Relaxed structures from a DFT study of the gas-phase silylation SnCl4 + Si2H6 → Sn(SiH3)Cl3 + SiH3Cl

They can include metastable forms and fragments. Learned potentials proposed many of the starting structures.

A free molecule (3 Cl, 3 H, 1 Si and 1 Sn atoms, singlet), relaxed in ωB97X-D3(BJ):
8
pbc="F F F"
Sn 0.164 0.89 -0.61
Cl 1.785 0.592 -2.219
Cl 0.846 2.711 0.625
Cl -1.724 1.574 -1.739
Si -0.219 -1.174 0.802
H -0.651 -2.256 -0.111
H -1.269 -0.84 1.79
H 1.067 -1.497 1.461
